Relaxed structures: GaSb/Cd0.625Mg0.375S0.125Se0.875 on InAs(110)

Each layer is strained to the substrate's lattice, and an alloy is one quasirandom cell.

Bulk Cd0.625Mg0.375S0.125Se0.875, strained in its (110) plane (10 Cd, 6 Mg, 2 S and 14 Se atoms), relaxed in r2SCAN+rVV10:
32
Lattice="8.6069 0 0 0 12.172 0 0 0 8.3962" pbc="T T T"
Se 6.425 10.614 1.048
Cd 4.326 0.079 1.067
Se 2.167 4.533 1.054
Se 6.438 4.489 1.103
Cd 4.317 6.086 1.065
Cd 8.592 6.061 1.064
Se 2.181 10.678 1.103
Cd 8.587 12.146 1.075
Se 0.001 7.723 3.147
Se 4.305 7.725 3.149
S 4.368 1.511 3.212
Se 8.551 1.533 3.212
Cd 2.217 2.929 3.165
Mg 6.384 2.949 3.162
Mg 2.162 9.152 3.164
Mg 6.448 9.156 3.164
Mg 4.329 0.06 5.235
Se 6.439 4.516 5.192
Cd 4.316 6.093 5.232
Cd 8.591 6.073 5.232
Se 6.436 10.699 5.24
Se 2.186 10.757 5.182
Mg 8.602 12.118 5.233
Se 2.164 4.561 5.25
Se 0 1.472 7.295
S 4.313 1.454 7.29
Cd 2.219 2.936 7.339
Cd 6.397 2.959 7.335
Se 4.341 7.676 7.345
Se 8.545 7.675 7.346
Cd 2.144 9.171 7.318
Mg 6.431 9.168 7.32

A superlattice of the two layers (20 Cd, 32 Ga, 12 Mg, 4 S, 32 Sb and 28 Se atoms), relaxed in r2SCAN:
128
Lattice="8.6069 0 0 0 12.172 0 0 0 34.111" pbc="T T T"
Ga 4.33 0.132 1.032
Sb 6.451 10.753 1.023
Ga 8.579 0.107 1.12
Sb 2.158 4.708 1.081
Sb 6.446 4.692 1.082
Ga 4.308 6.218 1.126
Ga 8.599 6.207 1.089
Sb 2.155 10.819 1.106
Sb 4.304 1.722 3.172
Sb 8.603 1.729 3.213
Sb 4.307 7.81 3.234
Sb 8.6 7.81 3.205
Ga 6.449 9.356 3.243
Ga 2.152 3.257 3.269
Ga 6.45 3.256 3.281
Ga 2.154 9.335 3.269
Ga 4.302 0.196 5.348
Ga 0 0.2 5.375
Sb 2.15 4.756 5.434
Sb 6.455 4.76 5.441
Ga 0 6.288 5.376
Ga 4.302 6.28 5.393
Sb 2.149 10.842 5.43
Sb 6.456 10.845 5.418
Sb 4.302 1.708 7.535
Sb -0.001 7.803 7.549
Sb 0 1.712 7.55
Ga 2.152 3.237 7.593
Ga 6.453 3.237 7.597
Sb 4.302 7.804 7.555
Ga 2.151 9.331 7.597
Ga 6.454 9.332 7.586
Ga -0.001 0.196 9.713
Ga 4.304 0.199 9.711
Ga 4.304 6.282 9.713
Ga 8.606 6.281 9.711
Sb 2.153 4.755 9.756
Sb 6.454 4.753 9.762
Sb 2.152 10.845 9.762
Sb 6.455 10.844 9.755
Sb 0 1.714 11.873
Sb 4.303 1.711 11.884
Ga 2.152 3.24 11.928
Ga 6.455 3.239 11.937
Sb -0.001 7.8 11.873
Sb 4.304 7.801 11.871
Ga 2.152 9.326 11.932
Ga 6.455 9.328 11.929
Ga 0.001 0.208 14.033
Ga 4.302 0.199 14.049
Ga 0 6.298 14.037
Ga 4.304 6.291 14.025
Sb 2.151 4.766 14.092
Sb 6.456 4.765 14.104
Sb 2.149 10.845 14.102
Sb 6.458 10.849 14.1
Sb 0.002 1.661 16.215
Sb 4.301 1.654 16.241
Ga 2.154 3.165 16.202
Ga 6.452 3.16 16.213
Sb -0.001 7.743 16.227
Sb 4.304 7.742 16.205
Ga 2.155 9.249 16.218
Ga 6.452 9.248 16.212
Cd 4.321 5.985 18.336
Cd 8.602 12.055 18.331
Se 6.447 4.341 18.405
Se 2.158 4.387 18.36
Cd 8.588 5.976 18.362
Se 2.165 10.477 18.38
Se 6.442 10.464 18.381
Cd 4.31 12.111 18.422
Cd 2.21 2.713 20.454
Mg 6.381 2.729 20.454
Se -0.001 7.544 20.529
Se 4.307 7.544 20.504
Mg 2.157 8.949 20.479
Mg 6.453 8.955 20.498
S 4.366 1.319 20.611
Se 8.545 1.328 20.568
Se 6.439 4.312 22.475
Se 2.169 4.364 22.536
Se 2.183 10.571 22.48
Cd 4.322 5.901 22.577
Cd 8.591 5.868 22.586
Se 6.43 10.512 22.557
Mg 8.595 11.923 22.579
Mg 4.324 12.044 22.606
Se 0.001 1.273 24.637
S 4.31 1.262 24.645
Cd 2.215 2.751 24.636
Cd 6.398 2.768 24.63
Cd 2.155 8.975 24.614
Mg 6.454 8.981 24.63
Se 4.362 7.488 24.686
Se 8.553 7.48 24.691
Se 2.169 4.348 26.754
Se 6.437 4.294 26.803
Cd 4.32 5.906 26.812
Cd 8.59 5.873 26.812
Se 6.432 10.414 26.754
Se 2.18 10.468 26.809
Cd 4.324 12.041 26.806
Cd 8.593 11.951 26.819
Mg 6.377 2.744 28.847
S 4.368 1.313 28.944
Cd 2.214 2.731 28.852
Se 4.308 7.539 28.911
Se 8.606 7.531 28.905
Mg 2.158 8.958 28.874
Mg 6.453 8.967 28.864
Se 8.544 1.337 28.961
Se 2.17 4.346 30.943
Se 6.433 4.304 30.868
Se 6.432 10.525 30.914
Se 2.182 10.588 30.854
Cd 8.593 5.835 30.961
Cd 4.315 5.879 30.982
Mg 8.599 11.934 30.987
Mg 4.319 12.053 30.971
Mg 6.453 8.984 32.965
S 4.308 1.281 33.051
Se 8.606 1.323 33.064
Cd 2.227 2.84 33.148
Cd 6.383 2.858 33.115
Se 4.334 7.509 33.106
Se 8.575 7.498 33.069
Cd 2.15 9.089 33.069
